Relaxed point defects in CdMgS2 (R-3m)

Each is one defect in a periodic cell, named by the atoms that it adds and removes. Nearby atoms may have rearranged, and its site needn't be the most stable one. Unless it was free, the lattice is the bulk crystal's, which may come from another functional.

One S vacancy (Cd12Mg12S23, charge +2), relaxed in r2SCAN:
47
Lattice="-7.5473 2.1787 -6.1681 -1.8868 -7.6256 -6.1681 -9.4342 1.0894 6.1681" pbc="T T T"
Mg -9.442 -3.046 -9.405
S -11.281 -2.236 -7.782
S -5.759 -5.452 -7.742
S -7.608 -2.253 -7.75
Cd -15.119 -4.344 -6.181
Cd -9.425 -1.081 -6.169
Cd -11.45 -4.273 -6.063
Cd -7.433 -4.288 -6.033
S -7.559 -6.528 -4.595
S -9.434 -3.287 -4.604
S -11.402 -0.048 -4.618
S -3.72 -6.559 -4.49
S -13.275 -3.27 -4.509
S -5.599 -3.231 -4.498
S -7.542 0.055 -4.494
S -17.053 -3.309 -4.445
Mg -9.622 0.984 -3.263
Mg -5.473 0.976 -3.238
Mg -5.632 -5.453 -3.083
Mg -13.199 -5.45 -3.079
Mg -9.437 -5.448 -3.1
Mg -11.351 -2.179 -3.069
Mg -3.728 -2.151 -3.069
Mg -7.54 -2.146 -3.083
Mg -13.225 1.071 -3.074
Mg -15.133 -2.195 -3.039
S -9.387 -1.013 -1.653
S -7.549 -4.354 -1.624
S -11.328 -4.345 -1.624
S -13.225 -1.091 -1.61
S -1.872 -1.077 -1.616
S -5.699 -1.013 -1.613
S -15.088 2.173 -1.623
S -11.229 2.185 -1.644
Cd -11.297 0.014 -0.076
Cd -11.305 -6.524 0
Cd -13.201 -3.265 -0.012
Cd -9.437 -3.29 -0.014
Cd -5.702 -3.29 -0.04
Cd -15.093 0.009 -0.01
Cd -3.766 0.005 -0.003
Cd -7.542 -0.152 0.105
S -9.372 1.122 1.532
S -11.288 -2.103 1.563
S -13.124 1.083 1.564
S -7.584 -2.233 1.656
Mg -9.434 -1.083 3.092

One S vacancy (Cd12Mg12S23, charge -2), relaxed in r2SCAN:
47
Lattice="-7.5473 2.1787 -6.1681 -1.8868 -7.6256 -6.1681 -9.4342 1.0894 6.1681" pbc="T T T"
Cd -9.421 -5.436 -12.309
Mg -9.455 -3.099 -9.276
S -5.679 -5.443 -7.789
S -7.551 -2.159 -7.798
S -11.321 -2.059 -7.823
Cd -8.502 -4.932 -6.888
Cd -11.203 -4.353 -6.256
Cd -15.062 -4.35 -6.155
Cd -3.849 -4.342 -6.155
Cd -5.688 -1.158 -6.156
Cd -13.203 -1.084 -6.162
Cd -9.407 -1.158 -6.146
S -11.34 -0.008 -4.57
S -13.191 -3.265 -4.55
S -5.591 -3.225 -4.539
S -3.701 -6.557 -4.428
S -7.442 -6.492 -4.436
S -17.011 -3.281 -4.448
S -9.355 -3.203 -4.433
S -7.534 0.076 -4.432
Mg -13.192 -5.442 -3.055
Mg -9.394 -5.425 -3.119
Mg -5.627 -5.394 -3.083
Mg -15.08 -2.162 -3.062
Mg -11.288 -2.198 -3.099
Mg -7.489 -2.175 -3.084
Mg -3.754 -2.169 -3.118
Mg -9.559 1.016 -3.146
Mg -5.531 0.979 -3.115
Mg -13.206 1.136 -3.1
S -5.549 -1.157 -1.658
S -7.558 -4.36 -1.56
S -11.33 -4.317 -1.553
S -13.195 -1.075 -1.632
S -9.452 -1.069 -1.638
S -1.878 -1.076 -1.559
S -15.06 2.166 -1.553
S -11.293 2.16 -1.629
Cd -7.504 0.087 -0.098
Cd -9.415 -3.243 0.016
Cd -11.252 0.04 -0.018
Cd -3.822 0.058 0.021
S -7.537 -2.157 1.617
S -11.29 -2.133 1.593
S -13.157 1.097 1.591
S -9.41 1.115 1.718
Mg -9.421 -1.064 3.109

One S vacancy (Cd12Mg12S23, charge +1, atomic moments summing to 0.4 μB), relaxed in r2SCAN:
47
Lattice="-7.5473 2.1787 -6.1681 -1.8868 -7.6256 -6.1681 -9.4342 1.0894 6.1681" pbc="T T T"
Mg -9.434 -3.099 -9.348
S -5.706 -5.458 -7.766
S -11.296 -2.199 -7.799
S -7.584 -2.205 -7.768
Cd -15.096 -4.35 -6.174
Cd -11.284 -4.368 -6.16
Cd -7.648 -4.413 -6.197
Cd -3.788 -4.356 -6.168
Cd -18.857 -4.348 -6.158
Cd -9.431 -1.084 -6.165
Cd -5.668 -1.099 -6.167
S -13.222 -3.288 -4.561
S -5.679 -3.276 -4.57
S -11.369 -0.025 -4.586
S -7.536 -6.552 -4.543
S -3.72 -6.555 -4.477
S -17.026 -3.292 -4.459
S -9.444 -3.248 -4.543
S -7.54 0.059 -4.479
Mg -9.568 1.015 -3.193
Mg -5.516 1.009 -3.18
Mg -13.2 -5.446 -3.081
Mg -9.435 -5.445 -3.092
Mg -5.64 -5.441 -3.082
Mg -15.098 -2.179 -3.077
Mg -11.347 -2.185 -3.082
Mg -7.535 -2.16 -3.082
Mg -3.775 -2.177 -3.09
Mg -13.229 1.074 -3.081
S -7.555 -4.36 -1.616
S -11.322 -4.338 -1.602
S -13.208 -1.087 -1.624
S -5.672 -1.052 -1.629
S -1.885 -1.083 -1.605
S -9.393 -1.026 -1.628
S -15.081 2.171 -1.599
S -11.249 2.187 -1.628
Cd -9.43 -3.27 -0.005
Cd -5.685 -3.282 -0.018
Cd -11.295 0.018 -0.045
Cd -7.54 0.035 0.013
Cd -3.77 0.004 0.003
S -7.572 -2.181 1.609
S -11.311 -2.125 1.581
S -13.158 1.074 1.582
S -9.411 1.103 1.623
Mg -9.432 -1.08 3.087

One S vacancy (Cd12Mg12S23, charge -1, atomic moments summing to 0.5 μB), relaxed in r2SCAN:
47
Lattice="-7.5473 2.1787 -6.1681 -1.8868 -7.6256 -6.1681 -9.4342 1.0894 6.1681" pbc="T T T"
Mg -9.44 -3.092 -9.318
S -5.694 -5.445 -7.777
S -7.564 -2.189 -7.782
S -11.304 -2.127 -7.803
Cd -8.401 -4.862 -6.825
Cd -11.22 -4.381 -6.206
Cd -15.064 -4.348 -6.16
Cd -3.849 -4.333 -6.153
Cd -5.68 -1.164 -6.153
Cd -18.852 -4.345 -6.147
Cd -9.408 -1.136 -6.146
S -13.196 -3.268 -4.557
S -11.345 -0.012 -4.574
S -7.476 -6.513 -4.466
S -17.003 -3.277 -4.458
S -9.384 -3.218 -4.466
S -5.589 -3.225 -4.52
S -3.698 -6.55 -4.443
S -7.526 0.076 -4.444
Mg -9.554 1.022 -3.17
Mg -5.516 0.997 -3.152
Mg -13.202 -5.434 -3.056
Mg -9.405 -5.429 -3.097
Mg -5.637 -5.397 -3.099
Mg -15.078 -2.165 -3.062
Mg -11.298 -2.199 -3.097
Mg -7.495 -2.182 -3.1
Mg -3.77 -2.175 -3.091
Mg -13.214 1.124 -3.097
S -7.552 -4.359 -1.576
S -11.33 -4.319 -1.554
S -13.185 -1.071 -1.637
S -5.605 -1.102 -1.636
S -1.886 -1.082 -1.568
S -9.408 -1.038 -1.63
S -15.065 2.161 -1.554
S -11.255 2.18 -1.624
Cd -5.661 -3.266 -0.003
Cd -9.413 -3.244 0.009
Cd -11.267 0.033 -0.026
Cd -3.804 0.047 0.022
Cd -7.528 0.097 -0.042
S -7.542 -2.162 1.611
S -11.289 -2.123 1.588
S -13.146 1.095 1.588
S -9.417 1.105 1.711
Mg -9.422 -1.084 3.11

One Mg vacancy (Cd12Mg11S24, charge -2), loosely relaxed in r2SCAN:
47
Lattice="-7.5473 2.1787 -6.1681 -1.8868 -7.6256 -6.1681 -9.4342 1.0894 6.1681" pbc="T T T"
Mg -9.428 -3.28 -9.259
S -9.447 -5.459 -7.791
S -5.694 -5.429 -7.806
S -11.307 -2.202 -7.824
S -7.548 -2.222 -7.805
Cd -15.124 -4.342 -6.239
Cd -9.425 -1.103 -6.169
Cd -11.288 -4.38 -6.105
Cd -7.597 -4.393 -6.117
S -7.451 -6.582 -4.623
S -16.962 -3.262 -4.558
S -5.638 -3.261 -4.581
S -9.418 -3.171 -4.626
S -3.74 -6.562 -4.54
S -13.215 -3.288 -4.546
S -11.358 -0.026 -4.545
S -7.55 0.036 -4.538
Mg -5.683 -5.464 -3.083
Mg -13.182 -5.44 -3.09
Mg -15.087 -2.178 -3.081
Mg -11.293 -2.226 -3.092
Mg -7.569 -2.2 -3.083
Mg -3.772 -2.182 -3.091
Mg -13.23 1.128 -3.091
Mg -9.441 1.083 -3.092
Mg -5.661 1.092 -3.092
S -5.673 -1.071 -1.654
S -11.411 -4.319 -1.556
S -7.455 -4.31 -1.565
S -13.163 -1.07 -1.638
S -9.417 -1.095 -1.632
S -1.908 -1.108 -1.595
S -15.101 2.075 -1.557
S -11.318 2.189 -1.629
Cd -11.265 -6.509 -0.062
Cd -9.432 -3.309 -0.072
Cd -13.203 -3.284 -0.009
Cd -5.652 -3.27 -0.023
Cd -15.102 0.004 -0.008
Cd -11.324 -0.009 0.012
Cd -3.775 0.009 -0.002
Cd -7.548 0.032 0.062
S -11.304 -2.202 1.643
S -7.56 -2.182 1.621
S -9.525 1.031 1.556
S -13.213 1.108 1.641
Mg -9.408 -1.08 3.076

One Cd vacancy (Cd11Mg12S24, charge -2), relaxed in r2SCAN:
47
Lattice="-7.5473 2.1787 -6.1681 -1.8868 -7.6256 -6.1681 -9.4342 1.0894 6.1681" pbc="T T T"
Mg -9.432 -3.304 -9.307
S -5.662 -5.454 -7.789
S -9.423 -5.442 -7.785
S -11.303 -2.172 -7.766
S -7.555 -2.178 -7.793
Cd -15.198 -4.356 -6.177
Cd -11.321 -4.346 -6.174
Cd -7.521 -4.345 -6.163
Cd -9.375 -0.994 -6.17
S -7.54 -6.528 -4.58
S -13.211 -3.279 -4.58
S -9.42 -3.271 -4.583
S -5.62 -3.247 -4.565
S -3.821 -6.511 -4.49
S -16.927 -3.239 -4.499
S -7.548 -0.057 -4.49
S -11.334 -0.012 -4.52
Mg -9.454 -5.46 -3.06
Mg -5.627 -5.452 -3.102
Mg -15.109 -2.189 -3.105
Mg -11.324 -2.202 -3.077
Mg -7.533 -2.152 -3.102
Mg -3.747 -2.166 -3.075
Mg -13.228 1.094 -3.075
Mg -9.402 1.108 -3.119
Mg -5.687 1.106 -3.14
Mg -13.172 -5.465 -3.039
S -11.312 -4.299 -1.692
S -7.52 -4.345 -1.661
S -1.93 -1.117 -1.678
S -15.036 2.157 -1.69
S -13.236 -1.11 -1.613
S -9.436 -1.083 -1.599
S -5.646 -1.078 -1.597
S -11.317 2.172 -1.597
Cd -13.151 -3.357 -0.005
Cd -9.483 -3.364 -0.011
Cd -5.655 -3.268 -0.004
Cd -11.336 -0.011 -0.014
Cd -7.536 -0.008 -0.004
Cd -3.659 0.001 -0.001
Cd -15.141 0.089 -0.006
S -11.302 -2.178 1.611
S -7.556 -2.182 1.585
S -13.196 1.101 1.61
S -9.433 1.087 1.606
Mg -9.427 -1.053 3.131

One interstitial S atom (Cd12Mg12S25, charge -2), loosely relaxed in r2SCAN:
49
Lattice="-7.5473 2.1787 -6.1681 -1.8868 -7.6256 -6.1681 -9.4342 1.0894 6.1681" pbc="T T T"
Cd -9.415 -5.437 -12.305
Mg -9.405 -3.286 -9.215
S -11.323 -2.166 -7.806
S -9.445 -5.45 -7.748
S -5.677 -5.378 -7.686
S -7.496 -2.227 -7.687
Cd -11.342 -4.369 -6.189
Cd -9.396 -1.103 -6.214
Cd -15.114 -4.394 -6.129
Cd -7.518 -4.341 -6.089
S -13.159 -3.254 -4.688
S -11.19 0.074 -4.701
S -7.601 -6.626 -4.541
S -3.76 -6.505 -4.526
S -17.033 -3.3 -4.463
S -9.538 -3.271 -4.541
S -7.515 -0.004 -4.526
S -6.096 -3.516 -4.218
Mg -15.104 -2.184 -3.191
Mg -11.335 -2.142 -3.208
Mg -13.181 1.058 -3.21
Mg -13.138 -5.363 -3.062
Mg -9.42 -5.44 -3.104
Mg -9.426 1.095 -3.13
Mg -5.72 -5.53 -3.015
Mg -7.652 -2.186 -3.014
Mg -3.741 -2.15 -3.028
Mg -5.663 1.124 -3.047
S -13.206 -1.088 -2.186
S -9.469 -1.057 -1.666
S -11.311 2.135 -1.664
S -11.332 -4.359 -1.631
S -5.656 -1.092 -1.634
S -1.846 -1.064 -1.616
S -15.101 2.168 -1.631
S -7.689 -4.442 -1.468
Cd -13.207 -3.385 -0.071
Cd -15.19 0.056 -0.071
Cd -9.472 -3.267 0.036
Cd -5.634 -3.254 -0.013
Cd -11.274 0.027 -0.03
Cd -7.57 -0.01 -0.021
Cd -3.766 0.039 -0.045
S -13.272 -1.131 0.761
S -7.506 -2.146 1.478
S -9.421 1.096 1.613
S -10.903 -2.339 1.863
S -13.138 1.523 1.865
Mg -9.328 -1.071 3.108

One interstitial Mg atom (Cd12Mg13S24, charge +2), loosely relaxed in r2SCAN:
49
Lattice="-7.5473 2.1787 -6.1681 -1.8868 -7.6256 -6.1681 -9.4342 1.0894 6.1681" pbc="T T T"
Mg -9.484 -3.301 -9.247
S -9.484 -5.476 -7.77
S -5.717 -5.491 -7.847
S -11.331 -2.183 -7.756
S -7.615 -2.204 -7.849
Cd -3.8 -4.826 -6.342
Cd -6.079 -0.879 -6.344
Cd -7.575 -4.373 -6.213
Cd -15.09 -4.343 -6.168
Cd -18.817 -4.328 -6.136
Cd -11.29 -4.302 -6.135
Cd -13.254 -1.116 -6.117
Cd -9.486 -1.107 -6.12
S -16.994 -3.276 -4.556
S -5.653 -3.265 -4.603
S -3.78 -6.565 -4.502
S -7.517 -6.511 -4.546
S -13.213 -3.294 -4.539
S -9.397 -3.256 -4.547
S -11.349 -0.017 -4.532
S -7.575 0.007 -4.503
Mg -13.192 -5.47 -3.121
Mg -9.353 -5.4 -3.097
Mg -5.649 -5.405 -3.086
Mg -15.114 -2.19 -3.092
Mg -11.309 -2.191 -3.084
Mg -7.505 -2.191 -3.087
Mg -13.211 1.106 -3.084
Mg -9.466 1.07 -3.09
Mg -5.714 1.062 -3.08
Mg -3.724 -2.146 -2.682
S -11.274 -4.359 -1.652
S -15.073 2.221 -1.652
S -7.522 -4.344 -1.627
S -13.228 -1.098 -1.637
S -9.397 -1.131 -1.648
S -5.673 -1.094 -1.586
S -11.337 2.232 -1.644
S -1.826 -1.053 -1.538
Cd -10.886 0.248 -0.146
Cd -9.417 -3.272 -0.001
Cd -7.485 0.001 0.034
Cd -3.815 -0.037 0.049
Mg -13.201 -1.085 0.683
S -11.34 -2.162 1.624
S -7.571 -2.17 1.629
S -13.204 1.063 1.628
S -9.377 1.122 1.671
Mg -9.447 -1.064 3.047

One interstitial Mg atom (Cd12Mg13S24, charge +1, atomic moments summing to 0.5 μB), loosely relaxed in r2SCAN:
49
Lattice="-7.5473 2.1787 -6.1681 -1.8868 -7.6256 -6.1681 -9.4342 1.0894 6.1681" pbc="T T T"
Mg -9.49 -3.288 -9.264
S -5.746 -5.505 -7.865
S -7.637 -2.218 -7.861
S -9.469 -5.466 -7.766
S -11.328 -2.178 -7.755
Cd -3.802 -4.821 -6.353
Cd -6.071 -0.888 -6.345
Cd -15.094 -4.364 -6.159
Cd -7.549 -4.358 -6.201
Cd -18.818 -4.326 -6.135
Cd -11.29 -4.306 -6.14
Cd -13.254 -1.116 -6.117
Cd -9.476 -1.103 -6.123
S -16.987 -3.269 -4.556
S -3.78 -6.579 -4.487
S -7.517 -6.516 -4.547
S -13.216 -3.302 -4.54
S -9.402 -3.251 -4.548
S -5.688 -3.273 -4.527
S -11.338 -0.01 -4.541
S -7.588 0.019 -4.493
Mg -13.189 -5.472 -3.117
Mg -9.347 -5.399 -3.102
Mg -5.647 -5.408 -3.081
Mg -15.106 -2.186 -3.084
Mg -11.311 -2.192 -3.081
Mg -7.511 -2.185 -3.078
Mg -13.213 1.108 -3.082
Mg -9.463 1.073 -3.077
Mg -5.708 1.052 -3.097
Mg -3.722 -2.144 -2.708
S -11.25 -4.375 -1.673
S -13.199 -1.074 -1.7
S -15.077 2.238 -1.665
S -7.529 -4.351 -1.614
S -9.396 -1.126 -1.643
S -5.668 -1.093 -1.586
S -11.333 2.228 -1.641
S -1.83 -1.052 -1.536
Cd -10.918 0.228 -0.12
Cd -9.439 -3.266 0.007
Cd -7.488 0.003 0.029
Cd -3.807 -0.027 0.045
Mg -13.246 -1.128 0.644
S -7.579 -2.172 1.626
S -13.165 1.042 1.643
S -11.321 -2.115 1.65
S -9.368 1.126 1.67
Mg -9.441 -1.057 3.056

One interstitial Cd atom (Cd13Mg12S24, charge +2), loosely relaxed in r2SCAN:
49
Lattice="-7.5473 2.1787 -6.1681 -1.8868 -7.6256 -6.1681 -9.4342 1.0894 6.1681" pbc="T T T"
Mg -9.488 -3.319 -9.232
S -9.488 -5.478 -7.759
S -5.713 -5.478 -7.83
S -11.336 -2.184 -7.762
S -7.602 -2.207 -7.831
Cd -3.792 -4.846 -6.332
Cd -6.089 -0.863 -6.334
Cd -7.577 -4.375 -6.204
Cd -15.092 -4.332 -6.167
Cd -18.814 -4.327 -6.131
Cd -11.295 -4.296 -6.128
Cd -13.25 -1.113 -6.116
Cd -9.487 -1.108 -6.125
S -13.206 -3.291 -4.553
S -5.731 -3.31 -4.557
S -11.334 -0.008 -4.556
S -3.785 -6.568 -4.496
S -7.522 -6.52 -4.547
S -16.998 -3.279 -4.536
S -9.408 -3.256 -4.547
S -7.58 0.005 -4.498
Mg -13.182 -5.456 -3.108
Mg -9.35 -5.399 -3.104
Mg -5.653 -5.416 -3.076
Mg -15.125 -2.196 -3.105
Mg -11.3 -2.196 -3.109
Mg -7.518 -2.187 -3.077
Mg -13.213 1.117 -3.109
Mg -9.474 1.066 -3.1
Mg -5.731 1.069 -3.064
Mg -3.724 -2.145 -2.672
S -13.216 -1.092 -1.771
S -11.274 -4.359 -1.655
S -9.405 -1.132 -1.653
S -15.073 2.221 -1.653
S -11.344 2.227 -1.653
S -7.534 -4.35 -1.614
S -5.676 -1.097 -1.592
S -1.824 -1.053 -1.546
Cd -10.856 0.269 -0.166
Cd -9.409 -3.279 -0.001
Cd -7.483 -0.007 0.042
Cd -3.815 -0.037 0.043
Cd -13.174 -1.073 0.653
S -7.565 -2.167 1.615
S -11.255 -2.238 1.67
S -9.394 1.112 1.674
S -13.225 1.17 1.672
Mg -9.429 -1.063 3.06

One interstitial Cd atom (Cd13Mg12S24, charge +1, atomic moments summing to 0.5 μB), loosely relaxed in r2SCAN:
49
Lattice="-7.5473 2.1787 -6.1681 -1.8868 -7.6256 -6.1681 -9.4342 1.0894 6.1681" pbc="T T T"
Mg -9.457 -3.27 -9.215
S -5.782 -5.501 -7.947
S -7.531 -2.158 -7.768
S -11.319 -2.115 -7.758
S -9.453 -5.419 -7.736
Cd -3.802 -5.216 -6.448
Cd -15.1 -4.303 -6.161
Cd -11.289 -4.283 -6.152
Cd -7.524 -4.334 -6.19
Cd -9.445 -1.09 -6.155
Cd -5.9 -0.887 -6.228
Cd -18.787 -4.352 -6.117
Cd -13.24 -1.096 -6.131
S -7.529 -6.512 -4.558
S -13.23 -3.313 -4.568
S -11.312 -0.007 -4.571
S -16.99 -3.283 -4.535
S -9.444 -3.225 -4.544
S -7.587 0.027 -4.504
S -3.791 -6.611 -4.383
S -5.867 -3.244 -4.431
Mg -13.2 -5.471 -3.184
Mg -9.345 -5.391 -3.125
Mg -5.658 -5.373 -3.062
Mg -15.091 -2.153 -3.098
Mg -11.322 -2.18 -3.096
Mg -5.752 1.062 -3.084
Mg -13.195 1.176 -3.133
Mg -7.608 -2.145 -3.019
Mg -9.476 1.062 -3.047
Mg -3.714 -2.086 -2.792
S -13.194 -0.962 -1.862
S -11.187 -4.363 -1.719
S -7.558 -4.321 -1.586
S -9.455 -1.057 -1.596
S -5.681 -1.071 -1.603
S -15.065 2.238 -1.633
S -11.337 2.269 -1.628
S -1.843 -0.97 -1.537
Cd -11.08 0.258 -0.069
Cd -9.469 -3.247 0.031
Cd -3.851 -0.063 0.049
Cd -7.525 0.019 0.019
Cd -13.181 -1.63 0.504
S -7.55 -2.154 1.589
S -13.21 0.959 1.561
S -9.389 1.127 1.649
S -11.136 -2.165 1.816
Mg -9.359 -1.016 3.114

S in place of one Mg atom (Cd12Mg11S25, charge +2), loosely relaxed in r2SCAN:
48
Lattice="-7.5473 2.1787 -6.1681 -1.8868 -7.6256 -6.1681 -9.4342 1.0894 6.1681" pbc="T T T"
Mg -9.428 -3.291 -9.254
S -9.459 -5.466 -7.761
S -5.607 -5.428 -7.804
S -11.295 -2.16 -7.82
S -7.612 -2.241 -7.724
Cd -11.413 -4.305 -6.326
Cd -9.458 -0.948 -6.288
Cd -7.514 -4.437 -6.202
Cd -15.138 -4.338 -6.225
Cd -5.71 -1.11 -6.153
Cd -7.529 2.082 -6.107
Cd -3.904 -4.295 -6.046
S -7.484 -6.566 -4.606
S -3.726 -6.509 -4.605
S -13.186 -3.298 -4.584
S -11.297 -0.048 -4.567
S -16.996 -3.293 -4.549
S -5.722 -3.244 -4.516
S -7.631 -0.109 -4.51
S -9.501 -3.459 -4.404
S -9.813 -5.212 -3.213
Mg -13.339 -5.424 -3.136
Mg -5.716 -5.443 -3.092
Mg -15.114 -2.207 -3.119
Mg -3.768 -2.151 -3.109
Mg -11.406 -2.086 -3.102
Mg -13.252 1.128 -3.092
Mg -9.436 1.064 -3.075
Mg -5.669 1.086 -3.083
Mg -7.503 -2.17 -2.96
S -11.209 -4.431 -1.78
S -1.863 -1.027 -1.679
S -13.245 -1.192 -1.645
S -5.607 -1.061 -1.64
S -11.331 2.137 -1.646
S -7.503 -4.304 -1.549
S -9.457 -1.08 -1.548
S -15.124 2.076 -1.528
Cd -11.459 -0.059 -0.111
Cd -5.653 -3.252 0.001
Cd -7.468 -0.027 -0.022
Cd -3.758 0.017 0
Cd -9.361 -3.259 0.059
S -11.278 -2.145 1.573
S -13.178 1.077 1.57
S -7.548 -2.151 1.669
S -9.296 1.261 1.743
Mg -9.398 -1.151 3.17

S in place of one Mg atom (Cd12Mg11S25, charge -2), relaxed in r2SCAN:
48
Lattice="-7.5473 2.1787 -6.1681 -1.8868 -7.6256 -6.1681 -9.4342 1.0894 6.1681" pbc="T T T"
Mg -9.417 -3.279 -9.254
S -5.74 -5.413 -7.863
S -7.556 -2.268 -7.861
S -11.334 -2.183 -7.866
S -9.475 -5.474 -7.761
Cd -15.134 -4.357 -6.239
Cd -11.283 -4.305 -6.156
Cd -9.389 -0.989 -6.241
Cd -7.646 -4.418 -6.09
Cd -3.9 -4.36 -6.073
Cd -5.723 -1.201 -6.074
S -7.272 -6.657 -4.735
S -9.397 -2.976 -4.736
S -13.187 -3.283 -4.568
S -16.938 -3.246 -4.573
S -3.689 -6.563 -4.462
S -5.629 -3.253 -4.536
S -11.352 -0.021 -4.5
S -7.525 0.08 -4.462
S -9.709 -5.608 -3.278
Mg -5.672 -5.504 -3.07
Mg -13.212 -5.358 -3.05
Mg -15.084 -2.174 -3.108
Mg -11.309 -2.216 -3.1
Mg -7.601 -2.164 -3.07
Mg -3.744 -2.165 -3.091
Mg -13.234 1.115 -3.101
Mg -9.451 1.076 -3.087
Mg -5.658 1.105 -3.087
S -13.208 -1.09 -1.731
S -5.668 -1.104 -1.699
S -7.47 -4.314 -1.582
S -9.455 -1.071 -1.573
S -1.875 -1.088 -1.62
S -11.314 2.151 -1.575
S -11.592 -4.208 -1.393
S -15.102 1.868 -1.392
Cd -11.228 -6.483 -0.073
Cd -9.452 -3.306 -0.071
Cd -11.472 -0.089 -0.084
Cd -3.661 -0.016 -0.075
Cd -5.629 -3.253 -0.019
Cd -7.481 0.002 0.013
S -7.548 -2.155 1.598
S -11.241 -2.082 1.659
S -13.081 1.106 1.658
S -9.3 1.167 1.736
Mg -9.356 -1.143 3.118

S in place of one Mg atom (Cd12Mg11S25, charge -4), relaxed in r2SCAN:
48
Lattice="-7.5473 2.1787 -6.1681 -1.8868 -7.6256 -6.1681 -9.4342 1.0894 6.1681" pbc="T T T"
Mg -9.427 -3.273 -9.254
S -5.722 -5.394 -7.879
S -7.53 -2.259 -7.877
S -11.306 -2.224 -7.868
S -9.481 -5.478 -7.784
Cd -9.379 -1.016 -6.263
Cd -7.611 -4.401 -6.153
Cd -15.131 -4.347 -6.25
Cd -11.28 -4.371 -6.093
Cd -3.865 -4.367 -6.075
Cd -5.712 -1.163 -6.078
Cd -13.071 -1.012 -6.097
S -7.301 -6.629 -4.763
S -9.384 -3.023 -4.763
S -16.931 -3.241 -4.56
S -3.704 -6.59 -4.465
S -13.164 -3.317 -4.505
S -5.647 -3.264 -4.518
S -11.359 -0.029 -4.461
S -7.56 0.081 -4.464
Mg -5.728 -5.464 -3.06
Mg -13.134 -5.431 -3.118
S -9.432 -5.449 -3.085
Mg -11.26 -2.281 -3.087
Mg -15.065 -2.163 -3.107
Mg -7.594 -2.232 -3.06
Mg -3.772 -2.18 -3.086
Mg -9.461 1.072 -3.069
Mg -5.661 1.092 -3.087
Mg -13.263 1.19 -3.087
S -9.409 -1.151 -1.671
S -13.167 -1.064 -1.714
S -5.691 -1.06 -1.7
S -1.893 -1.095 -1.659
S -11.359 2.228 -1.671
S -11.564 -4.268 -1.411
S -7.294 -4.215 -1.37
S -15.14 1.929 -1.413
Cd -9.441 -3.31 -0.083
Cd -11.453 -0.079 -0.079
Cd -3.676 0.006 -0.1
Cd -11.251 -6.496 -0.023
Cd -7.536 0.04 0.077
S -9.682 0.944 1.363
S -11.288 -2.209 1.696
S -7.564 -2.118 1.663
S -13.217 1.131 1.694
Mg -9.382 -1.038 3.05

S in place of one Mg atom (Cd12Mg11S25, charge +1, atomic moments summing to 0.7 μB), loosely relaxed in r2SCAN:
48
Lattice="-7.5473 2.1787 -6.1681 -1.8868 -7.6256 -6.1681 -9.4342 1.0894 6.1681" pbc="T T T"
Mg -9.433 -3.291 -9.257
S -9.436 -5.467 -7.798
S -5.55 -5.419 -7.807
S -11.274 -2.199 -7.768
S -7.583 -2.229 -7.732
Cd -9.448 -0.95 -6.3
Cd -15.125 -4.357 -6.216
Cd -11.401 -4.405 -6.243
Cd -7.515 -4.427 -6.214
Cd -5.705 -1.092 -6.175
Cd -13.166 -1.062 -6.124
Cd -7.522 2.101 -6.124
Cd -3.91 -4.288 -6.044
S -7.484 -6.551 -4.62
S -3.73 -6.54 -4.611
S -13.188 -3.299 -4.557
S -11.309 -0.043 -4.57
S -16.982 -3.292 -4.547
S -5.726 -3.255 -4.494
S -7.649 -0.102 -4.541
S -9.474 -3.426 -4.386
Mg -13.278 -5.485 -3.209
Mg -5.709 -5.45 -3.083
S -9.674 -5.056 -3.089
Mg -15.09 -2.196 -3.1
Mg -3.796 -2.163 -3.088
Mg -11.394 -2.074 -3.088
Mg -13.25 1.14 -3.089
Mg -9.441 1.063 -3.077
Mg -5.66 1.074 -3.084
Mg -7.5 -2.149 -2.968
S -11.18 -4.414 -1.791
S -1.884 -1.036 -1.681
S -11.345 2.175 -1.696
S -13.198 -1.136 -1.606
S -9.437 -1.133 -1.619
S -5.637 -1.045 -1.606
S -15.136 2.108 -1.558
S -7.419 -4.274 -1.484
Cd -11.386 -0.035 -0.051
Cd -7.552 0.014 0.04
Cd -3.767 0.025 -0.002
Cd -9.374 -3.235 0.069
S -9.589 1.006 1.478
S -11.346 -2.241 1.59
S -13.279 1.078 1.595
S -7.55 -2.173 1.687
Mg -9.428 -1.068 3.076

S in place of one Mg atom (Cd12Mg11S25, charge -1, atomic moments summing to 0.7 μB), loosely relaxed in r2SCAN:
48
Lattice="-7.5473 2.1787 -6.1681 -1.8868 -7.6256 -6.1681 -9.4342 1.0894 6.1681" pbc="T T T"
Mg -9.429 -3.277 -9.261
S -7.568 -2.268 -7.851
S -11.334 -2.176 -7.865
S -5.726 -5.437 -7.793
S -9.462 -5.467 -7.745
Cd -18.787 -4.354 -6.202
Cd -15.135 -4.352 -6.232
Cd -11.284 -4.285 -6.176
Cd -9.4 -0.968 -6.247
Cd -7.63 -4.364 -6.112
Cd -3.82 -4.363 -6.128
Cd -5.717 -1.21 -6.062
S -9.41 -2.938 -4.755
S -7.401 -6.584 -4.65
S -16.954 -3.257 -4.562
S -13.196 -3.295 -4.57
S -5.633 -3.265 -4.555
S -3.73 -6.541 -4.526
S -11.365 0.029 -4.516
S -7.521 0.073 -4.466
S -9.705 -5.611 -3.294
Mg -5.664 -5.475 -3.07
Mg -15.1 -2.185 -3.102
Mg -11.304 -2.198 -3.127
Mg -7.583 -2.163 -3.086
Mg -3.735 -2.167 -3.097
Mg -13.237 1.097 -3.076
Mg -9.441 1.089 -3.087
Mg -5.649 1.103 -3.085
Mg -13.254 -5.363 -3.025
S -13.197 -1.151 -1.712
S -5.64 -1.095 -1.677
S -7.472 -4.304 -1.59
S -9.456 -1.059 -1.561
S -1.869 -1.078 -1.608
S -11.302 2.159 -1.573
S -11.466 -4.292 -1.491
S -15.086 1.841 -1.374
Cd -11.474 -0.074 -0.105
Cd -9.42 -3.3 -0.044
Cd -5.633 -3.266 -0.013
Cd -7.474 -0.028 -0.045
Cd -3.725 -0.008 -0.02
S -11.254 -2.104 1.615
S -7.547 -2.141 1.595
S -13.067 1.101 1.646
S -9.31 1.148 1.767
Mg -9.374 -1.165 3.144
